Relaxed structures from a DFT study of CH3F adsorbed on bare TiN(100)

They can include metastable forms and reference structures, such as a clean host or a free molecule. Learned potentials proposed many of the starting structures, and made any amorphous part.

A slab (CFH3N52Ti52), relaxed in r2SCAN+rVV10 with the first 52 atoms held:
109
Lattice="10.77 0 0 0 10.77 0 0 0 23" pbc="T T F"
N 0 0 5
Ti 2.071 0.414 5
N 4.142 0.828 5
Ti 6.213 1.243 5
N 8.285 1.657 5
Ti 10.356 2.071 5
N 1.657 2.485 5
Ti 3.728 2.9 5
N 5.799 3.314 5
Ti 7.87 3.728 5
N 9.941 4.142 5
Ti 1.243 4.557 5
N 3.314 4.971 5
Ti 5.385 5.385 5
N 7.456 5.799 5
Ti 9.527 6.213 5
N 0.828 6.628 5
Ti 2.9 7.042 5
N 4.971 7.456 5
Ti 7.042 7.87 5
N 9.113 8.285 5
Ti 0.414 8.699 5
N 2.485 9.113 5
Ti 4.557 9.527 5
N 6.628 9.941 5
Ti 8.699 10.356 5
Ti 0 0 7.112
N 2.071 0.414 7.112
Ti 4.142 0.828 7.112
N 6.213 1.243 7.112
Ti 8.285 1.657 7.112
N 10.356 2.071 7.112
Ti 1.657 2.485 7.112
N 3.728 2.9 7.112
Ti 5.799 3.314 7.112
N 7.87 3.728 7.112
Ti 9.941 4.142 7.112
N 1.243 4.557 7.112
Ti 3.314 4.971 7.112
N 5.385 5.385 7.112
Ti 7.456 5.799 7.112
N 9.527 6.213 7.112
Ti 0.828 6.628 7.112
N 2.9 7.042 7.112
Ti 4.971 7.456 7.112
N 7.042 7.87 7.112
Ti 9.113 8.285 7.112
N 0.414 8.699 7.112
Ti 2.485 9.113 7.112
N 4.557 9.527 7.112
Ti 6.628 9.941 7.112
N 8.699 10.356 7.112
N 0 0 9.242
Ti 2.062 0.413 9.225
N 4.14 0.828 9.239
Ti 6.215 1.243 9.219
N 8.286 1.657 9.239
Ti 10.358 2.062 9.225
N 1.657 2.485 9.239
Ti 3.728 2.899 9.221
N 5.799 3.313 9.238
Ti 7.871 3.728 9.221
N 9.942 4.14 9.239
Ti 1.243 4.555 9.219
N 3.313 4.971 9.238
Ti 5.385 5.385 9.221
N 7.456 5.799 9.238
Ti 9.528 6.215 9.219
N 0.828 6.63 9.239
Ti 2.899 7.042 9.221
N 4.97 7.457 9.239
Ti 7.041 7.871 9.221
N 9.113 8.285 9.236
Ti 0.413 8.709 9.229
N 2.484 9.113 9.239
Ti 4.555 9.528 9.219
N 6.629 9.942 9.239
Ti 8.708 10.358 9.229
Ti 4.142 0.829 11.228
Ti 8.284 1.66 11.228
Ti 1.657 2.487 11.229
Ti 5.798 3.313 11.229
Ti 9.942 4.143 11.228
Ti 3.314 4.971 11.229
Ti 7.456 5.797 11.229
Ti 0.83 6.625 11.227
Ti 4.971 7.456 11.229
Ti 9.11 8.28 11.222
Ti 2.489 9.114 11.229
Ti 6.623 9.943 11.227
Ti 0.002 0.003 11.277
N 2.079 0.417 11.374
N 6.213 1.243 11.385
N 10.354 2.079 11.374
N 3.729 2.9 11.383
N 7.87 3.729 11.383
N 1.243 4.557 11.384
N 5.385 5.385 11.384
N 9.527 6.213 11.387
N 2.9 7.041 11.384
N 7.041 7.87 11.386
N 0.415 8.692 11.384
N 4.556 9.527 11.384
N 8.692 10.354 11.384
F 0.007 0.014 13.601
H 10.539 8.837 14.103
H 9.052 9.846 14.095
C 10.107 9.803 14.362
H 10.269 10.048 15.409

A slab (CFH3N52Ti52), relaxed in rev-vdW-DF2 with the first 52 atoms held:
109
Lattice="10.7851 0 0 0 10.7851 0 0 0 23.0322" pbc="T T F"
N 0 0 5.007
Ti 2.074 0.415 5.007
N 4.148 0.829 5.007
Ti 6.222 1.245 5.007
N 8.297 1.659 5.007
Ti 10.37 2.074 5.007
N 1.659 2.489 5.007
Ti 3.733 2.904 5.007
N 5.807 3.319 5.007
Ti 7.881 3.733 5.007
N 9.955 4.148 5.007
Ti 1.245 4.563 5.007
N 3.319 4.978 5.007
Ti 5.393 5.393 5.007
N 7.466 5.807 5.007
Ti 9.54 6.222 5.007
N 0.829 6.637 5.007
Ti 2.904 7.052 5.007
N 4.978 7.466 5.007
Ti 7.052 7.881 5.007
N 9.126 8.297 5.007
Ti 0.415 8.711 5.007
N 2.489 9.126 5.007
Ti 4.563 9.54 5.007
N 6.637 9.955 5.007
Ti 8.711 10.37 5.007
Ti 0 0 7.122
N 2.074 0.415 7.122
Ti 4.148 0.829 7.122
N 6.222 1.245 7.122
Ti 8.297 1.659 7.122
N 10.37 2.074 7.122
Ti 1.659 2.489 7.122
N 3.733 2.904 7.122
Ti 5.807 3.319 7.122
N 7.881 3.733 7.122
Ti 9.955 4.148 7.122
N 1.245 4.563 7.122
Ti 3.319 4.978 7.122
N 5.393 5.393 7.122
Ti 7.466 5.807 7.122
N 9.54 6.222 7.122
Ti 0.829 6.637 7.122
N 2.904 7.052 7.122
Ti 4.978 7.466 7.122
N 7.052 7.881 7.122
Ti 9.126 8.297 7.122
N 0.415 8.711 7.122
Ti 2.489 9.126 7.122
N 4.563 9.54 7.122
Ti 6.637 9.955 7.122
N 8.711 10.37 7.122
Ti 2.065 0.413 9.234
Ti 6.224 1.245 9.228
Ti 10.372 2.065 9.234
Ti 3.734 2.903 9.23
Ti 7.882 3.733 9.23
Ti 1.245 4.561 9.228
Ti 5.392 5.392 9.23
Ti 9.541 6.223 9.228
Ti 2.903 7.051 9.23
Ti 7.051 7.882 9.23
N 9.126 8.297 9.248
Ti 0.413 8.72 9.238
Ti 4.561 9.541 9.228
Ti 8.72 10.372 9.238
N 0 0 9.255
N 4.146 0.829 9.253
N 8.297 1.659 9.253
N 1.659 2.488 9.252
N 5.808 3.318 9.252
N 9.956 4.146 9.253
N 3.318 4.978 9.252
N 7.467 5.807 9.252
N 0.829 6.639 9.252
N 4.977 7.467 9.252
N 2.488 9.126 9.253
N 6.639 9.956 9.252
Ti 4.148 0.83 11.243
Ti 8.295 1.662 11.243
Ti 1.66 2.491 11.243
Ti 5.807 3.318 11.244
Ti 9.956 4.149 11.243
Ti 3.319 4.978 11.244
Ti 7.466 5.805 11.243
Ti 0.831 6.634 11.242
Ti 4.978 7.466 11.244
Ti 9.122 8.291 11.236
Ti 2.493 9.126 11.243
Ti 6.633 9.956 11.242
Ti 0.002 0.003 11.287
N 2.081 0.417 11.388
N 6.222 1.245 11.398
N 10.369 2.081 11.388
N 3.734 2.904 11.397
N 7.881 3.734 11.397
N 1.245 4.564 11.397
N 5.393 5.392 11.398
N 9.54 6.222 11.4
N 2.904 7.051 11.398
N 7.051 7.881 11.4
N 0.415 8.705 11.398
N 4.563 9.54 11.398
N 8.705 10.368 11.398
F 0.017 0.026 13.663
H 10.597 8.848 14.176
H 9.082 9.841 14.177
C 10.149 9.816 14.436
H 10.315 10.067 15.49

A slab (CFH3N52Ti52), relaxed in vdW-DF2 with the first 52 atoms held:
109
Lattice="11.0371 0 0 0 11.0371 0 0 0 23.5704" pbc="T T F"
N 0 0 5.124
Ti 2.122 0.424 5.124
N 4.245 0.849 5.124
Ti 6.367 1.274 5.124
N 8.491 1.698 5.124
Ti 10.613 2.122 5.124
N 1.698 2.547 5.124
Ti 3.821 2.972 5.124
N 5.943 3.396 5.124
Ti 8.065 3.821 5.124
N 10.188 4.245 5.124
Ti 1.274 4.67 5.124
N 3.396 5.094 5.124
Ti 5.519 5.519 5.124
N 7.641 5.943 5.124
Ti 9.763 6.367 5.124
N 0.849 6.792 5.124
Ti 2.972 7.217 5.124
N 5.094 7.641 5.124
Ti 7.217 8.065 5.124
N 9.339 8.491 5.124
Ti 0.424 8.915 5.124
N 2.547 9.339 5.124
Ti 4.67 9.763 5.124
N 6.792 10.188 5.124
Ti 8.915 10.613 5.124
Ti 0 0 7.288
N 2.122 0.424 7.288
Ti 4.245 0.849 7.288
N 6.367 1.274 7.288
Ti 8.491 1.698 7.288
N 10.613 2.122 7.288
Ti 1.698 2.547 7.288
N 3.821 2.972 7.288
Ti 5.943 3.396 7.288
N 8.065 3.821 7.288
Ti 10.188 4.245 7.288
N 1.274 4.67 7.288
Ti 3.396 5.094 7.288
N 5.519 5.519 7.288
Ti 7.641 5.943 7.288
N 9.763 6.367 7.288
Ti 0.849 6.792 7.288
N 2.972 7.217 7.288
Ti 5.094 7.641 7.288
N 7.217 8.065 7.288
Ti 9.339 8.491 7.288
N 0.424 8.915 7.288
Ti 2.547 9.339 7.288
N 4.67 9.763 7.288
Ti 6.792 10.188 7.288
N 8.915 10.613 7.288
Ti 6.37 1.274 9.446
Ti 3.821 2.971 9.448
Ti 8.066 3.821 9.448
Ti 1.274 4.668 9.446
Ti 5.518 5.518 9.448
Ti 9.764 6.369 9.445
Ti 2.971 7.216 9.448
Ti 7.215 8.066 9.448
Ti 4.667 9.764 9.446
N 0 0 9.481
Ti 2.11 0.423 9.455
N 4.243 0.849 9.48
N 8.491 1.698 9.48
Ti 10.615 2.11 9.455
N 1.698 2.547 9.479
N 5.943 3.395 9.479
N 10.189 4.243 9.48
N 3.395 5.094 9.479
N 7.641 5.943 9.479
N 0.849 6.794 9.481
N 5.094 7.642 9.479
N 9.339 8.491 9.476
Ti 0.423 8.927 9.459
N 2.546 9.339 9.48
N 6.794 10.189 9.481
Ti 8.927 10.615 9.459
Ti 4.245 0.85 11.514
Ti 8.487 1.702 11.514
Ti 1.7 2.551 11.514
Ti 5.941 3.394 11.514
Ti 10.189 4.245 11.514
Ti 3.396 5.095 11.514
Ti 7.641 5.939 11.514
Ti 0.85 6.789 11.513
Ti 5.096 7.641 11.515
Ti 9.334 8.482 11.505
Ti 2.553 9.338 11.514
Ti 6.788 10.19 11.513
Ti 0.002 0.004 11.566
N 2.131 0.427 11.642
N 10.611 2.132 11.642
N 6.367 1.274 11.654
N 3.822 2.973 11.652
N 8.065 3.821 11.653
N 1.274 4.671 11.653
N 5.519 5.518 11.653
N 9.762 6.367 11.655
N 2.973 7.216 11.654
N 7.216 8.064 11.655
N 0.425 8.907 11.658
N 4.67 9.763 11.654
N 8.907 10.609 11.657
F 0.03 0.064 13.972
H 10.9 9.145 14.57
H 9.381 10.112 14.598
C 10.445 10.101 14.822
H 10.654 10.399 15.845

A slab (CFH3N52Ti52), relaxed in RPBE with the first 52 atoms held:
109
Lattice="10.896 0 0 0 10.896 0 0 0 23.2691" pbc="T T F"
N 0 0 5.058
Ti 2.095 0.419 5.058
N 4.191 0.838 5.058
Ti 6.286 1.258 5.058
N 8.382 1.676 5.058
Ti 10.477 2.095 5.058
N 1.676 2.514 5.058
Ti 3.772 2.934 5.058
N 5.867 3.353 5.058
Ti 7.962 3.772 5.058
N 10.057 4.191 5.058
Ti 1.258 4.61 5.058
N 3.353 5.029 5.058
Ti 5.448 5.448 5.058
N 7.543 5.867 5.058
Ti 9.639 6.286 5.058
N 0.838 6.706 5.058
Ti 2.934 7.124 5.058
N 5.029 7.543 5.058
Ti 7.124 7.962 5.058
N 9.22 8.382 5.058
Ti 0.419 8.801 5.058
N 2.514 9.22 5.058
Ti 4.61 9.639 5.058
N 6.706 10.057 5.058
Ti 8.801 10.477 5.058
Ti 0 0 7.195
N 2.095 0.419 7.195
Ti 4.191 0.838 7.195
N 6.286 1.258 7.195
Ti 8.382 1.676 7.195
N 10.477 2.095 7.195
Ti 1.676 2.514 7.195
N 3.772 2.934 7.195
Ti 5.867 3.353 7.195
N 7.962 3.772 7.195
Ti 10.057 4.191 7.195
N 1.258 4.61 7.195
Ti 3.353 5.029 7.195
N 5.448 5.448 7.195
Ti 7.543 5.867 7.195
N 9.639 6.286 7.195
Ti 0.838 6.706 7.195
N 2.934 7.124 7.195
Ti 5.029 7.543 7.195
N 7.124 7.962 7.195
Ti 9.22 8.382 7.195
N 0.419 8.801 7.195
Ti 2.514 9.22 7.195
N 4.61 9.639 7.195
Ti 6.706 10.057 7.195
N 8.801 10.477 7.195
Ti 2.092 0.419 9.33
N 4.19 0.838 9.345
Ti 6.287 1.257 9.329
N 8.382 1.676 9.345
Ti 10.478 2.092 9.331
N 1.676 2.514 9.345
Ti 3.772 2.933 9.329
N 5.867 3.352 9.345
Ti 7.963 3.771 9.33
N 10.058 4.19 9.345
Ti 1.257 4.609 9.329
N 3.353 5.029 9.345
Ti 5.448 5.448 9.329
N 7.543 5.867 9.345
Ti 9.639 6.286 9.329
N 0.838 6.706 9.345
Ti 2.933 7.124 9.329
N 5.029 7.543 9.345
Ti 7.124 7.963 9.329
N 9.22 8.382 9.344
Ti 0.419 8.804 9.332
N 2.514 9.22 9.345
Ti 4.609 9.639 9.329
N 6.706 10.058 9.345
Ti 8.804 10.478 9.332
N 0 0 9.35
Ti 0.838 6.704 11.35
Ti 9.219 8.38 11.348
Ti 0.002 0.002 11.369
Ti 4.19 0.838 11.351
Ti 8.382 1.677 11.351
Ti 1.676 2.514 11.352
Ti 5.867 3.352 11.351
Ti 10.058 4.191 11.351
Ti 3.353 5.028 11.351
Ti 7.543 5.866 11.351
Ti 5.029 7.543 11.351
Ti 2.515 9.22 11.351
Ti 6.704 10.058 11.35
N 2.098 0.42 11.515
N 6.286 1.257 11.524
N 10.477 2.098 11.515
N 3.772 2.934 11.522
N 7.963 3.772 11.523
N 1.257 4.61 11.523
N 5.448 5.448 11.523
N 9.639 6.286 11.524
N 2.934 7.124 11.524
N 7.124 7.962 11.524
N 0.419 8.798 11.523
N 4.61 9.639 11.523
N 8.798 10.476 11.523
F 0.077 0.072 14.521
H 9.282 9.994 15.131
H 10.822 9.058 15.235
C 10.351 10.04 15.382
H 10.489 10.382 16.417
